Relaxed structures from a DFT study of the Σ19 (116)[1-10] symmetric tilt grain boundary in fcc Rh

They can include metastable forms and reference structures, such as a clean host or a free molecule. Learned potentials proposed many of the starting structures, and made any amorphous part.

One form of the boundary (Rh140), relaxed in r2SCAN:
140
Lattice="2.6874 0 0 0 16.5665 0 0 0 43.7856" pbc="T T T"
Rh 0 4.595 0.125
Rh 1.344 14.143 0.455
Rh 0 7.242 0.794
Rh 1.344 0.184 1.03
Rh 0 9.826 1.431
Rh 1.344 2.824 1.587
Rh 0 12.402 2.036
Rh 1.344 5.488 2.268
Rh 0 15.014 2.612
Rh 1.344 8.092 3.001
Rh 0 1.086 3.137
Rh 1.344 10.663 3.627
Rh 0 3.71 3.701
Rh 1.344 13.273 4.202
Rh 0 6.331 4.462
Rh 1.344 15.961 4.723
Rh 1.344 2.016 5.231
Rh 0 8.924 5.26
Rh 1.344 4.5 5.828
Rh 0 11.521 5.809
Rh 0 14.271 6.272
Rh 1.344 7.072 6.689
Rh 0 0.425 6.828
Rh 1.344 9.731 7.523
Rh 1.344 12.578 7.837
Rh 1.344 2.658 7.86
Rh 0 5.033 7.961
Rh 1.344 15.301 8.372
Rh 0 7.556 8.94
Rh 0 0.855 9.405
Rh 0 11.054 9.493
Rh 0 13.639 9.874
Rh 1.344 5.356 10.138
Rh 1.344 2.771 10.519
Rh 1.344 9.138 10.608
Rh 1.344 15.839 11.073
Rh 0 7.018 11.64
Rh 1.344 13.316 12.051
Rh 0 4.295 12.175
Rh 0 10.941 12.152
Rh 0 1.448 12.489
Rh 1.344 8.708 13.184
Rh 0 15.355 13.324
Rh 1.344 5.987 13.741
Rh 1.344 3.238 14.203
Rh 0 12.784 14.184
Rh 1.344 0.641 14.752
Rh 0 10.299 14.781
Rh 0 7.678 15.289
Rh 1.344 14.614 15.55
Rh 0 4.989 15.81
Rh 1.344 11.994 16.312
Rh 0 2.38 16.385
Rh 1.344 9.37 16.876
Rh 0 16.375 17.011
Rh 1.344 6.731 17.401
Rh 0 13.772 17.745
Rh 1.344 4.119 17.977
Rh 0 11.107 18.425
Rh 1.344 1.543 18.581
Rh 0 8.467 18.982
Rh 1.344 15.525 19.219
Rh 0 5.86 19.557
Rh 1.344 12.878 19.887
Rh 0 3.275 20.168
Rh 1.344 10.205 20.538
Rh 0 0.69 20.765
Rh 1.344 7.593 21.14
Rh 0 14.645 21.367
Rh 1.344 5.008 21.737
Rh 0 11.972 22.018
Rh 1.344 2.423 22.348
Rh 0 9.325 22.687
Rh 1.344 16.382 22.923
Rh 0 6.741 23.324
Rh 1.344 13.742 23.48
Rh 0 4.164 23.928
Rh 1.344 11.078 24.16
Rh 0 1.553 24.504
Rh 1.344 8.474 24.894
Rh 0 15.48 25.03
Rh 1.344 5.903 25.52
Rh 0 12.856 25.594
Rh 1.344 3.294 26.095
Rh 0 10.236 26.355
Rh 1.344 0.605 26.616
Rh 1.344 14.551 27.124
Rh 0 7.643 27.153
Rh 0 5.045 27.702
Rh 1.344 12.066 27.721
Rh 0 2.296 28.165
Rh 1.344 9.494 28.582
Rh 0 16.141 28.721
Rh 1.344 6.835 29.416
Rh 1.344 3.988 29.73
Rh 1.344 13.909 29.753
Rh 0 11.534 29.854
Rh 1.344 1.265 30.265
Rh 0 9.01 30.832
Rh 0 15.712 31.297
Rh 0 5.512 31.386
Rh 0 2.928 31.767
Rh 1.344 11.211 32.031
Rh 1.344 13.795 32.412
Rh 1.344 7.429 32.501
Rh 1.344 0.727 32.966
Rh 0 9.548 33.533
Rh 1.344 3.25 33.944
Rh 0 5.625 34.045
Rh 0 12.272 34.068
Rh 0 15.118 34.382
Rh 1.344 7.858 35.077
Rh 0 1.211 35.216
Rh 1.344 10.579 35.633
Rh 0 3.783 36.077
Rh 1.344 13.328 36.096
Rh 1.344 15.926 36.645
Rh 0 6.267 36.674
Rh 0 8.889 37.182
Rh 1.344 1.953 37.443
Rh 0 11.577 37.703
Rh 1.344 4.573 38.204
Rh 0 14.186 38.278
Rh 1.344 7.197 38.768
Rh 0 0.191 38.904
Rh 1.344 9.836 39.293
Rh 0 2.795 39.637
Rh 1.344 12.447 39.87
Rh 0 5.459 40.318
Rh 1.344 15.024 40.474
Rh 0 8.099 40.875
Rh 1.344 1.041 41.111
Rh 0 10.707 41.45
Rh 1.344 3.689 41.78
Rh 0 13.291 42.061
Rh 1.344 6.361 42.431
Rh 0 15.876 42.658
Rh 1.344 8.974 43.033
Rh 0 1.922 43.26
Rh 1.344 11.559 43.63

One form of the boundary (Rh140), relaxed in r2SCAN:
140
Lattice="2.6874 0 0 0 16.5665 0 0 0 43.6821" pbc="T T T"
Rh 2.016 6.761 0.198
Rh 0.672 16.333 0.47
Rh 2.016 9.387 0.807
Rh 0.672 2.387 1.111
Rh 2.016 11.996 1.409
Rh 0.672 5.015 1.73
Rh 2.016 14.596 2.026
Rh 0.672 7.644 2.347
Rh 2.016 0.639 2.64
Rh 0.672 10.254 2.961
Rh 2.016 3.269 3.257
Rh 0.672 12.853 3.578
Rh 2.016 5.897 3.876
Rh 0.672 15.463 4.18
Rh 2.016 8.516 4.517
Rh 0.672 1.523 4.789
Rh 2.016 11.117 5.127
Rh 0.672 4.155 5.416
Rh 2.016 13.714 5.734
Rh 0.672 6.77 6.027
Rh 2.016 16.336 6.33
Rh 0.672 9.389 6.693
Rh 2.016 2.415 6.929
Rh 0.672 11.958 7.32
Rh 2.016 5.026 7.566
Rh 0.672 14.585 7.877
Rh 2.016 7.629 8.197
Rh 0.672 0.688 8.448
Rh 2.016 10.232 8.926
Rh 0.672 3.279 9.101
Rh 2.016 12.818 9.439
Rh 0.672 5.911 9.718
Rh 2.016 15.558 9.975
Rh 0.672 8.422 10.353
Rh 2.016 1.538 10.625
Rh 2.016 4.214 11.205
Rh 0.672 11.058 11.224
Rh 0.672 13.849 11.411
Rh 0.672 16.295 12.182
Rh 0.672 6.41 12.414
Rh 2.016 8.879 12.531
Rh 0.672 2.327 12.77
Rh 2.016 12.651 13.133
Rh 2.016 4.368 13.695
Rh 0.672 10.61 14.058
Rh 2.016 0.596 14.297
Rh 0.672 14.693 14.414
Rh 0.672 8.011 14.646
Rh 0.672 5.566 15.417
Rh 0.672 2.774 15.604
Rh 2.016 12.497 15.623
Rh 2.016 9.821 16.204
Rh 0.672 0.138 16.475
Rh 2.016 7.275 16.853
Rh 0.672 14.194 17.11
Rh 2.016 4.535 17.39
Rh 0.672 11.562 17.727
Rh 2.016 1.949 17.902
Rh 0.672 8.972 18.38
Rh 2.016 15.912 18.631
Rh 0.672 6.302 18.952
Rh 2.016 13.309 19.262
Rh 0.672 3.675 19.508
Rh 2.016 10.698 19.899
Rh 0.672 1.106 20.135
Rh 2.016 8.053 20.498
Rh 0.672 15.053 20.801
Rh 2.016 5.43 21.094
Rh 0.672 12.438 21.412
Rh 2.016 2.833 21.701
Rh 0.672 9.806 22.039
Rh 2.016 0.233 22.311
Rh 0.672 7.18 22.648
Rh 2.016 14.18 22.952
Rh 0.672 4.57 23.25
Rh 2.016 11.552 23.571
Rh 0.672 1.97 23.867
Rh 2.016 8.922 24.188
Rh 0.672 15.928 24.481
Rh 2.016 6.313 24.802
Rh 0.672 13.298 25.098
Rh 2.016 3.713 25.419
Rh 0.672 10.67 25.717
Rh 2.016 1.104 26.021
Rh 0.672 8.05 26.358
Rh 2.016 15.044 26.63
Rh 0.672 5.45 26.968
Rh 2.016 12.412 27.257
Rh 0.672 2.853 27.576
Rh 2.016 9.797 27.868
Rh 0.672 0.231 28.171
Rh 2.016 7.178 28.534
Rh 0.672 14.151 28.77
Rh 2.016 4.609 29.161
Rh 0.672 11.541 29.407
Rh 2.016 1.982 29.718
Rh 0.672 8.938 30.038
Rh 2.016 15.878 30.289
Rh 0.672 6.334 30.767
Rh 2.016 13.288 30.942
Rh 0.672 3.748 31.28
Rh 2.016 10.655 31.559
Rh 0.672 1.009 31.816
Rh 2.016 8.145 32.195
Rh 0.672 15.029 32.466
Rh 0.672 12.352 33.046
Rh 2.016 5.509 33.066
Rh 2.016 2.717 33.252
Rh 2.016 0.272 34.023
Rh 2.016 10.157 34.255
Rh 0.672 7.687 34.372
Rh 2.016 14.24 34.611
Rh 0.672 3.915 34.974
Rh 0.672 12.199 35.536
Rh 2.016 5.957 35.899
Rh 0.672 15.97 36.138
Rh 2.016 1.873 36.255
Rh 2.016 8.555 36.487
Rh 2.016 11.001 37.258
Rh 2.016 13.792 37.445
Rh 0.672 4.069 37.464
Rh 0.672 6.746 38.045
Rh 2.016 16.428 38.316
Rh 0.672 9.292 38.694
Rh 2.016 2.372 38.951
Rh 0.672 12.032 39.231
Rh 2.016 5.004 39.568
Rh 0.672 14.618 39.743
Rh 2.016 7.595 40.221
Rh 0.672 0.655 40.472
Rh 2.016 10.265 40.793
Rh 0.672 3.257 41.103
Rh 2.016 12.892 41.349
Rh 0.672 5.868 41.74
Rh 2.016 15.461 41.976
Rh 0.672 8.514 42.339
Rh 2.016 1.513 42.642
Rh 0.672 11.136 42.935
Rh 2.016 4.128 43.253
Rh 0.672 13.733 43.542

One form of the boundary (Rh140), relaxed in r2SCAN:
140
Lattice="2.6874 0 0 0 16.5665 0 0 0 43.7204" pbc="T T T"
Rh 0 6.278 0.162
Rh 1.344 15.822 0.435
Rh 0 8.89 0.783
Rh 1.344 1.867 1.023
Rh 0 11.489 1.408
Rh 1.344 4.525 1.662
Rh 0 14.08 2.015
Rh 1.344 7.169 2.328
Rh 0 0.119 2.588
Rh 1.344 9.756 2.971
Rh 0 2.754 3.135
Rh 1.344 12.336 3.595
Rh 0 5.422 3.801
Rh 1.344 14.94 4.172
Rh 0 8.034 4.543
Rh 1.344 1.011 4.693
Rh 1.344 3.648 5.233
Rh 0 10.601 5.183
Rh 0 13.197 5.777
Rh 1.344 6.272 5.99
Rh 0 15.866 6.286
Rh 0 1.954 6.765
Rh 1.344 8.867 6.805
Rh 0 4.448 7.346
Rh 1.344 11.436 7.387
Rh 1.344 14.165 7.877
Rh 0 7.03 8.211
Rh 1.344 0.339 8.331
Rh 0 9.673 9.152
Rh 0 2.681 9.343
Rh 0 12.427 9.437
Rh 1.344 5.027 9.476
Rh 0 15.28 9.958
Rh 1.344 7.51 10.456
Rh 1.344 0.893 10.812
Rh 1.344 11.078 11.33
Rh 1.344 13.618 11.399
Rh 0 5.262 11.654
Rh 0 2.694 12.083
Rh 0 9.052 12.146
Rh 0 16.252 12.692
Rh 1.344 6.941 13.142
Rh 0 13.771 13.538
Rh 1.344 4.266 13.722
Rh 0 11.166 13.812
Rh 1.344 1.59 14.202
Rh 0 8.589 14.686
Rh 1.344 15.557 14.913
Rh 0 5.976 15.279
Rh 1.344 12.857 15.562
Rh 0 3.323 15.812
Rh 1.344 10.335 16.126
Rh 0 0.732 16.396
Rh 1.344 7.714 16.799
Rh 0 14.66 17.068
Rh 1.344 5.065 17.389
Rh 0 12.05 17.724
Rh 1.344 2.466 17.982
Rh 0 9.453 18.314
Rh 1.344 16.426 18.571
Rh 0 6.818 18.934
Rh 1.344 13.806 19.23
Rh 0 4.202 19.545
Rh 1.344 11.178 19.875
Rh 0 1.602 20.135
Rh 1.344 8.557 20.472
Rh 0 15.565 20.742
Rh 1.344 5.942 21.094
Rh 0 12.932 21.383
Rh 1.344 3.342 21.709
Rh 0 10.288 22.022
Rh 1.344 0.744 22.295
Rh 0 7.676 22.644
Rh 1.344 14.699 22.883
Rh 0 5.078 23.268
Rh 1.344 12.041 23.522
Rh 0 2.486 23.875
Rh 1.344 9.397 24.188
Rh 0 16.447 24.448
Rh 1.344 6.811 24.831
Rh 0 13.812 24.995
Rh 1.344 4.23 25.455
Rh 0 11.145 25.662
Rh 1.344 1.626 26.032
Rh 0 8.533 26.403
Rh 1.344 15.556 26.553
Rh 0 5.966 27.043
Rh 1.344 12.919 27.093
Rh 0 3.369 27.637
Rh 1.344 10.294 27.85
Rh 0 0.7 28.146
Rh 0 14.612 28.625
Rh 1.344 7.7 28.665
Rh 1.344 5.13 29.247
Rh 0 12.119 29.206
Rh 1.344 2.401 29.737
Rh 0 9.537 30.071
Rh 1.344 16.228 30.191
Rh 0 6.894 31.013
Rh 0 13.886 31.204
Rh 0 4.139 31.297
Rh 1.344 11.539 31.336
Rh 0 1.286 31.818
Rh 1.344 9.057 32.317
Rh 1.344 15.673 32.672
Rh 1.344 5.488 33.19
Rh 1.344 2.948 33.259
Rh 0 11.305 33.514
Rh 0 13.873 33.944
Rh 0 7.515 34.006
Rh 0 0.314 34.552
Rh 1.344 9.626 35.002
Rh 0 2.796 35.399
Rh 1.344 12.301 35.582
Rh 0 5.4 35.673
Rh 1.344 14.976 36.062
Rh 0 7.978 36.546
Rh 1.344 1.01 36.774
Rh 0 10.591 37.139
Rh 1.344 3.71 37.422
Rh 0 13.244 37.672
Rh 1.344 6.231 37.986
Rh 0 15.834 38.256
Rh 1.344 8.853 38.66
Rh 0 1.907 38.928
Rh 1.344 11.502 39.249
Rh 0 4.517 39.584
Rh 1.344 14.101 39.842
Rh 0 7.114 40.174
Rh 1.344 0.141 40.431
Rh 0 9.748 40.794
Rh 1.344 2.76 41.091
Rh 0 12.364 41.405
Rh 1.344 5.388 41.735
Rh 0 14.964 41.995
Rh 1.344 8.01 42.333
Rh 0 1.001 42.602
Rh 1.344 10.624 42.954
Rh 0 3.634 43.244
Rh 1.344 13.225 43.569

One form of the boundary (Rh140), relaxed in r2SCAN:
140
Lattice="2.6874 0 0 0 16.5665 0 0 0 43.7611" pbc="T T T"
Rh 0 8.921 0.144
Rh 1.344 1.967 0.465
Rh 0 11.546 0.762
Rh 1.344 4.579 1.09
Rh 0 14.18 1.39
Rh 1.344 7.188 1.715
Rh 0 0.231 2.027
Rh 1.344 9.795 2.288
Rh 0 2.84 2.63
Rh 1.344 12.422 2.898
Rh 0 5.452 3.271
Rh 1.344 15.034 3.548
Rh 0 8.063 3.871
Rh 1.344 1.106 4.193
Rh 0 10.667 4.425
Rh 1.344 3.706 4.798
Rh 0 13.274 5.054
Rh 1.344 6.336 5.448
Rh 0 15.905 5.69
Rh 1.344 8.973 6.016
Rh 0 1.974 6.37
Rh 1.344 11.488 6.56
Rh 0 4.564 6.958
Rh 1.344 14.135 7.196
Rh 0 7.368 7.585
Rh 1.344 0.18 7.826
Rh 1.344 2.851 8.586
Rh 0 12.333 8.596
Rh 1.344 9.538 8.686
Rh 1.344 5.531 8.995
Rh 0 14.959 9.367
Rh 0 0.884 9.977
Rh 0 7.563 10.246
Rh 0 10.889 10.628
Rh 1.344 13.168 10.787
Rh 0 4.885 11.101
Rh 1.344 2.606 11.26
Rh 1.344 15.847 11.642
Rh 1.344 9.167 11.912
Rh 1.344 6.676 12.521
Rh 0 13.814 12.893
Rh 0 1.255 13.202
Rh 1.344 4.05 13.292
Rh 0 11.134 13.302
Rh 0 8.463 14.063
Rh 1.344 15.651 14.304
Rh 0 5.851 14.692
Rh 1.344 12.847 14.93
Rh 0 3.205 15.329
Rh 1.344 10.257 15.518
Rh 0 0.69 15.872
Rh 1.344 7.622 16.199
Rh 0 14.619 16.441
Rh 1.344 4.991 16.835
Rh 0 11.99 17.091
Rh 1.344 2.384 17.463
Rh 0 9.389 17.696
Rh 1.344 16.346 18.018
Rh 0 6.751 18.341
Rh 1.344 13.736 18.617
Rh 0 4.139 18.99
Rh 1.344 11.123 19.259
Rh 0 1.512 19.601
Rh 1.344 8.514 19.861
Rh 0 15.471 20.173
Rh 1.344 5.897 20.499
Rh 0 12.863 20.798
Rh 1.344 3.263 21.127
Rh 0 10.251 21.423
Rh 1.344 0.638 21.744
Rh 0 7.645 22.025
Rh 1.344 14.599 22.346
Rh 0 5.02 22.642
Rh 1.344 11.987 22.971
Rh 0 2.386 23.27
Rh 1.344 9.379 23.596
Rh 0 16.336 23.908
Rh 1.344 6.771 24.168
Rh 0 13.727 24.51
Rh 1.344 4.144 24.779
Rh 0 11.114 25.152
Rh 1.344 1.532 25.428
Rh 0 8.503 25.751
Rh 1.344 15.46 26.073
Rh 0 5.899 26.306
Rh 1.344 12.86 26.678
Rh 0 3.292 26.934
Rh 1.344 10.231 27.328
Rh 0 0.661 27.57
Rh 1.344 7.593 27.897
Rh 0 14.593 28.251
Rh 1.344 5.079 28.44
Rh 0 12.003 28.839
Rh 1.344 2.432 29.077
Rh 0 9.199 29.465
Rh 1.344 16.387 29.706
Rh 0 4.234 30.477
Rh 1.344 13.715 30.467
Rh 1.344 7.028 30.567
Rh 1.344 11.035 30.876
Rh 0 1.607 31.248
Rh 0 15.682 31.857
Rh 0 9.003 32.127
Rh 0 5.678 32.509
Rh 1.344 3.398 32.668
Rh 0 11.682 32.982
Rh 1.344 13.961 33.141
Rh 1.344 0.72 33.523
Rh 1.344 7.399 33.792
Rh 1.344 9.89 34.402
Rh 0 2.752 34.774
Rh 0 15.311 35.083
Rh 0 5.432 35.183
Rh 1.344 12.517 35.173
Rh 0 8.104 35.943
Rh 1.344 0.916 36.184
Rh 0 10.715 36.573
Rh 1.344 3.719 36.811
Rh 0 13.362 37.209
Rh 1.344 6.31 37.399
Rh 0 15.877 37.753
Rh 1.344 8.944 38.079
Rh 0 1.948 38.321
Rh 1.344 11.575 38.715
Rh 0 4.577 38.971
Rh 1.344 14.182 39.344
Rh 0 7.177 39.576
Rh 1.344 0.22 39.898
Rh 0 9.815 40.221
Rh 1.344 2.831 40.498
Rh 0 12.428 40.871
Rh 1.344 5.443 41.139
Rh 0 15.054 41.481
Rh 1.344 8.052 41.742
Rh 0 1.095 42.054
Rh 1.344 10.67 42.379
Rh 0 3.704 42.679
Rh 1.344 13.303 43.007
Rh 0 6.316 43.304
Rh 1.344 15.929 43.625

The cleaved cell (Rh140), relaxed in r2SCAN:
140
Lattice="2.6874 0 0 0 16.5665 0 0 0 56.6821" pbc="T T F"
Rh 2.016 13.324 6.905
Rh 2.016 3.673 7.272
Rh 0.672 10.826 7.493
Rh 2.016 1.016 7.821
Rh 0.672 15.283 7.897
Rh 0.672 8.114 8.099
Rh 0.672 5.489 8.595
Rh 2.016 12.382 9.116
Rh 0.672 2.823 9.296
Rh 2.016 9.806 9.577
Rh 0.672 0.224 9.968
Rh 2.016 7.199 10.16
Rh 0.672 14.223 10.366
Rh 2.016 4.599 10.794
Rh 0.672 11.542 11.179
Rh 2.016 1.983 11.439
Rh 0.672 8.95 11.755
Rh 2.016 15.923 12.054
Rh 0.672 6.348 12.333
Rh 2.016 13.335 12.63
Rh 0.672 3.73 12.949
Rh 2.016 10.684 13.319
Rh 0.672 1.101 13.607
Rh 2.016 8.068 13.907
Rh 0.672 15.05 14.207
Rh 2.016 5.465 14.506
Rh 0.672 12.444 14.803
Rh 2.016 2.85 15.115
Rh 0.672 9.809 15.457
Rh 2.016 0.227 15.753
Rh 0.672 7.195 16.064
Rh 2.016 14.178 16.364
Rh 0.672 4.585 16.662
Rh 2.016 11.563 16.969
Rh 0.672 1.978 17.283
Rh 2.016 8.934 17.606
Rh 0.672 15.926 17.905
Rh 2.016 6.324 18.22
Rh 0.672 13.303 18.514
Rh 2.016 3.722 18.829
Rh 0.672 10.68 19.127
Rh 2.016 1.109 19.441
Rh 0.672 8.058 19.775
Rh 2.016 15.045 20.052
Rh 0.672 5.456 20.382
Rh 2.016 12.417 20.671
Rh 0.672 2.857 20.988
Rh 2.016 9.804 21.281
Rh 0.672 0.234 21.586
Rh 2.016 7.182 21.951
Rh 0.672 14.153 22.191
Rh 2.016 4.611 22.572
Rh 0.672 11.545 22.822
Rh 2.016 1.985 23.132
Rh 0.672 8.942 23.45
Rh 2.016 15.879 23.706
Rh 0.672 6.336 24.183
Rh 2.016 13.287 24.361
Rh 0.672 3.751 24.692
Rh 2.016 10.655 24.976
Rh 0.672 1.005 25.23
Rh 2.016 8.145 25.608
Rh 0.672 15.027 25.887
Rh 2.016 5.503 26.478
Rh 0.672 12.348 26.464
Rh 2.016 2.716 26.661
Rh 2.016 0.27 27.438
Rh 2.016 10.142 27.671
Rh 0.672 7.676 27.785
Rh 2.016 14.232 28.032
Rh 0.672 3.899 28.391
Rh 0.672 12.185 28.953
Rh 2.016 5.939 29.31
Rh 0.672 15.965 29.555
Rh 2.016 1.858 29.672
Rh 2.016 8.537 29.903
Rh 2.016 10.981 30.674
Rh 0.672 4.044 30.879
Rh 2.016 13.77 30.862
Rh 0.672 6.723 31.457
Rh 2.016 16.396 31.738
Rh 0.672 9.27 32.11
Rh 2.016 2.344 32.364
Rh 0.672 12.007 32.649
Rh 2.016 4.979 32.981
Rh 0.672 14.59 33.164
Rh 2.016 7.57 33.635
Rh 0.672 0.627 33.893
Rh 2.016 10.239 34.21
Rh 0.672 3.231 34.515
Rh 2.016 12.865 34.771
Rh 0.672 5.841 35.154
Rh 2.016 15.435 35.399
Rh 0.672 8.486 35.756
Rh 2.016 1.486 36.058
Rh 0.672 11.108 36.354
Rh 2.016 4.097 36.664
Rh 0.672 13.707 36.965
Rh 2.016 6.728 37.292
Rh 0.672 16.307 37.574
Rh 2.016 9.358 37.905
Rh 0.672 2.355 38.21
Rh 2.016 11.969 38.511
Rh 0.672 4.976 38.822
Rh 2.016 14.574 39.134
Rh 0.672 7.606 39.435
Rh 2.016 0.614 39.752
Rh 0.672 10.223 40.062
Rh 2.016 3.226 40.36
Rh 0.672 12.832 40.676
Rh 2.016 5.849 40.961
Rh 0.672 15.442 41.29
Rh 2.016 8.482 41.598
Rh 0.672 1.49 41.922
Rh 2.016 11.097 42.222
Rh 0.672 4.107 42.509
Rh 2.016 13.702 42.835
Rh 0.672 6.723 43.092
Rh 2.016 16.312 43.452
Rh 0.672 9.365 43.765
Rh 2.016 2.373 44.082
Rh 0.672 11.971 44.404
Rh 2.016 4.989 44.657
Rh 0.672 14.565 45.002
Rh 2.016 7.59 45.239
Rh 0.672 0.617 45.625
Rh 2.016 10.215 45.934
Rh 0.672 3.262 46.241
Rh 2.016 12.792 46.597
Rh 0.672 5.838 46.772
Rh 2.016 15.426 47.158
Rh 0.672 8.433 47.341
Rh 2.016 1.53 47.74
Rh 0.672 11.036 48.151
Rh 2.016 4.258 48.463
Rh 0.672 13.721 48.643
Rh 0.672 6.613 49.163
Rh 0.672 16.37 49.214
Rh 2.016 9.001 49.425
Rh 0.672 2.416 49.777

The cleaved cell (Rh140, net moment 2.5 μB), relaxed in r2SCAN:
140
Lattice="2.6874 0 0 0 16.5665 0 0 0 56.6821" pbc="T T F"
Rh 2.016 8.679 6.777
Rh 0.672 6.373 7.052
Rh 2.016 12.592 7.137
Rh 0.672 1.948 7.651
Rh 2.016 4.187 7.702
Rh 0.672 10.597 8.103
Rh 0.672 14.331 8.528
Rh 2.016 16.506 8.506
Rh 0.672 8.104 8.915
Rh 0.672 5.507 9.49
Rh 2.016 12.385 9.738
Rh 0.672 2.871 9.975
Rh 2.016 9.83 10.376
Rh 0.672 0.258 10.651
Rh 2.016 7.214 10.999
Rh 0.672 14.195 11.22
Rh 2.016 4.586 11.571
Rh 0.672 11.57 11.903
Rh 2.016 1.996 12.138
Rh 0.672 8.962 12.53
Rh 2.016 15.929 12.76
Rh 0.672 6.33 13.147
Rh 2.016 13.335 13.395
Rh 0.672 3.722 13.726
Rh 2.016 10.711 14.057
Rh 0.672 1.116 14.314
Rh 2.016 8.084 14.668
Rh 0.672 15.075 14.943
Rh 2.016 5.462 15.288
Rh 0.672 12.464 15.563
Rh 2.016 2.85 15.881
Rh 0.672 9.83 16.206
Rh 2.016 0.244 16.486
Rh 0.672 7.21 16.826
Rh 2.016 14.201 17.106
Rh 0.672 4.595 17.431
Rh 2.016 11.579 17.729
Rh 0.672 1.987 18.04
Rh 2.016 8.952 18.361
Rh 0.672 15.943 18.652
Rh 2.016 6.337 18.978
Rh 0.672 13.321 19.261
Rh 2.016 3.732 19.59
Rh 0.672 10.697 19.883
Rh 2.016 1.122 20.193
Rh 0.672 8.074 20.53
Rh 2.016 15.064 20.8
Rh 0.672 5.47 21.139
Rh 2.016 12.436 21.423
Rh 0.672 2.871 21.748
Rh 2.016 9.823 22.036
Rh 0.672 0.25 22.341
Rh 2.016 7.199 22.703
Rh 0.672 14.173 22.942
Rh 2.016 4.627 23.329
Rh 0.672 11.564 23.575
Rh 2.016 2.002 23.889
Rh 0.672 8.96 24.205
Rh 2.016 15.897 24.461
Rh 0.672 6.353 24.935
Rh 2.016 13.307 25.113
Rh 0.672 3.769 25.45
Rh 2.016 10.675 25.728
Rh 0.672 1.026 25.985
Rh 2.016 8.162 26.361
Rh 0.672 15.048 26.642
Rh 2.016 5.525 27.235
Rh 0.672 12.369 27.216
Rh 2.016 2.737 27.42
Rh 2.016 0.292 28.195
Rh 2.016 10.171 28.422
Rh 0.672 7.706 28.539
Rh 2.016 14.258 28.788
Rh 0.672 3.927 29.146
Rh 0.672 12.212 29.704
Rh 2.016 5.97 30.063
Rh 0.672 15.993 30.312
Rh 2.016 1.888 30.427
Rh 2.016 8.57 30.656
Rh 2.016 11.013 31.426
Rh 0.672 4.08 31.635
Rh 2.016 13.803 31.617
Rh 0.672 6.758 32.21
Rh 2.016 16.436 32.493
Rh 0.672 9.304 32.865
Rh 2.016 2.383 33.122
Rh 0.672 12.045 33.4
Rh 2.016 5.016 33.737
Rh 0.672 14.628 33.918
Rh 2.016 7.606 34.388
Rh 0.672 0.668 34.65
Rh 2.016 10.277 34.961
Rh 0.672 3.271 35.275
Rh 2.016 12.902 35.524
Rh 0.672 5.879 35.908
Rh 2.016 15.474 36.149
Rh 0.672 8.524 36.508
Rh 2.016 1.528 36.816
Rh 0.672 11.144 37.105
Rh 2.016 4.143 37.427
Rh 0.672 13.744 37.712
Rh 2.016 6.769 38.049
Rh 0.672 16.349 38.326
Rh 2.016 9.392 38.654
Rh 0.672 2.403 38.97
Rh 2.016 12.006 39.263
Rh 0.672 5.021 39.59
Rh 2.016 14.612 39.877
Rh 0.672 7.642 40.197
Rh 2.016 0.656 40.495
Rh 0.672 10.257 40.807
Rh 2.016 3.285 41.129
Rh 0.672 12.87 41.419
Rh 2.016 5.903 41.743
Rh 0.672 15.488 42.038
Rh 2.016 8.512 42.352
Rh 0.672 1.539 42.648
Rh 2.016 11.13 42.955
Rh 0.672 4.166 43.297
Rh 2.016 13.746 43.566
Rh 0.672 6.785 43.911
Rh 2.016 16.365 44.197
Rh 0.672 9.395 44.509
Rh 2.016 2.411 44.82
Rh 0.672 11.994 45.114
Rh 2.016 5.035 45.444
Rh 0.672 14.603 45.738
Rh 2.016 7.627 46.077
Rh 0.672 0.647 46.349
Rh 2.016 10.248 46.677
Rh 0.672 3.249 46.954
Rh 2.016 12.849 47.267
Rh 0.672 5.921 47.644
Rh 2.016 15.478 47.863
Rh 0.672 8.526 48.143
Rh 2.016 1.561 48.546
Rh 0.672 11.153 48.753
Rh 2.016 4.142 48.988
Rh 0.672 13.755 49.343
Rh 0.672 16.352 49.905
